Relaxed structures from a DFT study of these cases:
- Co (P63/mmc)
- pseudomorphic Co on V(100)

They can include metastable forms and reference structures, such as a clean host or a free molecule. Learned potentials proposed many of the starting structures, and made any amorphous part.

Whole layers (CoV10, net moment 0.7 μB), relaxed in r2SCAN+rVV10 with the first 2 atoms held:
11
Lattice="2.9752 0 0 0 2.9752 0 0 0 35.4" pbc="T T F"
V 0 0 2
V 1.488 1.488 3.488
V 0.004 0 4.962
V 1.496 1.488 6.48
V 0.012 0 7.951
V 1.498 1.488 9.433
V 0.004 0 10.931
V 1.486 1.488 12.42
V 2.97 0 13.852
V 1.482 1.488 15.427
Co 2.97 0 16.644

Whole layers (CoV10), relaxed in PBEsol with the first 2 atoms held:
11
Lattice="2.9587 0 0 0 2.9587 0 0 0 35.2035" pbc="T T F"
V 0 0 1.989
V 1.479 1.479 3.468
V 0.001 0 4.903
V 1.482 1.48 6.427
V 0.003 0 7.89
V 1.482 1.48 9.362
V 0.001 0.001 10.858
V 1.479 1.48 12.339
V 2.957 0.001 13.748
V 1.477 1.48 15.3
Co 2.956 0.001 16.405

Whole layers (CoV10), relaxed in rev-vdW-DF2 with the first 2 atoms held:
11
Lattice="2.976 0 0 0 2.976 0 0 0 35.4096" pbc="T T F"
V 0 0 2
V 1.488 1.488 3.489
V 0 0 4.933
V 1.489 1.488 6.465
V 0.001 0 7.937
V 1.488 1.488 9.417
V 0 0 10.921
V 1.488 1.488 12.413
V 2.976 0 13.828
V 1.488 1.488 15.39
Co 2.975 0 16.507

Whole layers (CoV10, net moment 0.2 μB), relaxed in RPBE with the first 2 atoms held:
11
Lattice="3.0213 0 0 0 3.0213 0 0 0 35.9483" pbc="T T F"
V 0 0 2.031
V 1.511 1.511 3.542
V 0 0 5.016
V 1.511 1.511 6.563
V 0.002 0 8.058
V 1.513 1.511 9.562
V 0.002 0 11.087
V 1.512 1.511 12.6
V 0.002 0 14.043
V 1.512 1.511 15.621
Co 0.001 0 16.795

Whole layers (Co2V10, net moment 3 μB), relaxed in r2SCAN+rVV10 with the first 2 atoms held:
12
Lattice="2.9752 0 0 0 2.9752 0 0 0 35.4" pbc="T T F"
V 0 0 2
V 1.488 1.488 3.488
V 0 2.974 4.963
V 1.489 1.485 6.48
V 0.002 2.971 7.956
V 1.49 1.481 9.437
V 0.002 2.967 10.925
V 1.49 1.479 12.427
V 0.004 2.969 13.88
V 1.492 1.482 15.362
Co 0.004 2.97 16.771
Co 1.492 1.482 17.864

Whole layers (Co2V10, net moment 2.7 μB), relaxed in PBEsol with the first 2 atoms held:
12
Lattice="2.9587 0 0 0 2.9587 0 0 0 35.2035" pbc="T T F"
V 0 0 1.989
V 1.479 1.479 3.468
V 0 2.957 4.904
V 1.48 1.476 6.426
V 0.001 2.955 7.891
V 1.481 1.475 9.363
V 0.001 2.953 10.851
V 1.481 1.473 12.337
V 0.001 2.952 13.775
V 1.481 1.472 15.263
Co 0.001 2.952 16.618
Co 1.48 1.472 17.679

Whole layers (Co2V10, net moment 2.8 μB), relaxed in rev-vdW-DF2 with the first 2 atoms held:
12
Lattice="2.976 0 0 0 2.976 0 0 0 35.4096" pbc="T T F"
V 0 0 2
V 1.488 1.488 3.489
V 2.975 0.003 4.934
V 1.486 1.497 6.465
V 2.974 0.013 7.937
V 1.485 1.505 9.419
V 2.973 0.02 10.914
V 1.484 1.511 12.409
V 2.972 0.025 13.858
V 1.484 1.513 15.349
Co 2.972 0.026 16.721
Co 1.484 1.514 17.802

Whole layers (Co2V10, net moment 2.6 μB), relaxed in RPBE with the first 2 atoms held:
12
Lattice="3.0213 0 0 0 3.0213 0 0 0 35.9483" pbc="T T F"
V 0 0 2.031
V 1.511 1.511 3.542
V 0 0.001 5.017
V 1.51 1.513 6.563
V 3.02 0.004 8.06
V 1.509 1.515 9.566
V 3.019 0.005 11.08
V 1.507 1.517 12.6
V 3.018 0.006 14.074
V 1.508 1.517 15.579
Co 3.019 0.006 16.992
Co 1.508 1.517 18.087

Whole layers (Co3V10, net moment 5.3 μB), relaxed in r2SCAN+rVV10 with the first 2 atoms held:
13
Lattice="2.9752 0 0 0 2.9752 0 0 0 35.4" pbc="T T F"
V 0 0 2
V 1.488 1.488 3.488
V 0 0.002 4.96
V 1.487 1.494 6.476
V 2.975 0.013 7.951
V 1.487 1.506 9.433
V 2.974 0.021 10.923
V 1.485 1.508 12.425
V 2.972 0.018 13.876
V 1.484 1.504 15.372
Co 2.971 0.016 16.755
Co 1.484 1.504 18.124
Co 2.971 0.017 19.186

Whole layers (Co3V10, net moment 4.4 μB), relaxed in PBEsol with the first 2 atoms held:
13
Lattice="2.9587 0 0 0 2.9587 0 0 0 35.2035" pbc="T T F"
V 0 0 1.989
V 1.479 1.479 3.468
V 0 2.957 4.902
V 1.479 1.475 6.426
V 0 2.949 7.888
V 1.479 1.465 9.361
V 2.958 2.942 10.849
V 1.479 1.462 12.336
V 0 2.941 13.772
V 1.479 1.462 15.281
Co 0 2.941 16.57
Co 1.479 1.462 17.963
Co 0 2.941 18.99

Whole layers (Co3V10, net moment 4.4 μB), relaxed in rev-vdW-DF2 with the first 2 atoms held:
13
Lattice="2.976 0 0 0 2.976 0 0 0 35.4096" pbc="T T F"
V 0 0 2
V 1.488 1.488 3.489
V 0.001 0 4.933
V 1.49 1.488 6.464
V 0.003 2.976 7.935
V 1.493 1.487 9.416
V 0.006 2.975 10.912
V 1.496 1.486 12.409
V 0.009 2.973 13.854
V 1.497 1.485 15.369
Co 0.009 2.973 16.672
Co 1.497 1.485 18.086
Co 0.009 2.973 19.126

Whole layers (Co3V10, net moment 4.3 μB), relaxed in RPBE with the first 2 atoms held:
13
Lattice="3.0213 0 0 0 3.0213 0 0 0 35.9483" pbc="T T F"
V 0 0 2.031
V 1.511 1.511 3.542
V 3.02 0.001 5.016
V 1.506 1.512 6.563
V 3.013 0.002 8.058
V 1.499 1.513 9.564
V 3.008 0.002 11.08
V 1.497 1.512 12.601
V 3.007 0.001 14.07
V 1.497 1.511 15.597
Co 3.007 0 16.95
Co 1.497 1.51 18.382
Co 3.007 0 19.439

Whole layers (CoV10, net moment 2.5 μB), relaxed in PBEsol with the first 2 atoms held:
11
Lattice="2.9587 0 0 0 2.9587 0 0 0 35.2035" pbc="T T F"
V 0 0 1.989
V 1.479 1.479 3.468
V 0.004 0 4.903
V 1.487 1.479 6.43
V 0.012 0 7.887
V 1.494 1.479 9.354
V 0.017 0 10.873
V 1.497 1.48 12.307
V 0.018 0 13.743
Co 1.498 1.48 15.171
V 0.019 0 16.456

Whole layers (CoV10, net moment 2.6 μB), relaxed in rev-vdW-DF2 with the first 2 atoms held:
11
Lattice="2.976 0 0 0 2.976 0 0 0 35.4096" pbc="T T F"
V 0 0 2
V 1.488 1.488 3.489
V 0 0 4.933
V 1.489 1.488 6.468
V 0.002 0 7.935
V 1.49 1.488 9.412
V 0.003 0 10.938
V 1.491 1.488 12.381
V 0.003 0 13.829
Co 1.491 1.488 15.262
V 0.003 0 16.578

Whole layers (CoV10, net moment 2.4 μB), relaxed in RPBE with the first 2 atoms held:
11
Lattice="3.0213 0 0 0 3.0213 0 0 0 35.9483" pbc="T T F"
V 0 0 2.031
V 1.511 1.511 3.542
V 0.001 0 5.017
V 1.514 1.511 6.566
V 0.007 0 8.056
V 1.521 1.511 9.56
V 0.012 0 11.105
V 1.524 1.511 12.569
V 0.014 0 14.054
Co 1.524 1.511 15.484
V 0.014 0 16.856

Whole layers (CoV10, net moment 2.4 μB), relaxed in r2SCAN+rVV10 with the first 2 atoms held:
11
Lattice="2.9752 0 0 0 2.9752 0 0 0 35.4" pbc="T T F"
V 0 0 2
V 1.488 1.488 3.488
V 0.006 2.972 4.963
V 1.505 1.479 6.482
V 0.029 2.96 7.946
V 1.527 1.466 9.432
V 0.046 2.95 10.951
V 1.537 1.461 12.387
V 0.05 2.949 13.891
Co 1.538 1.461 15.249
V 0.05 2.949 16.681
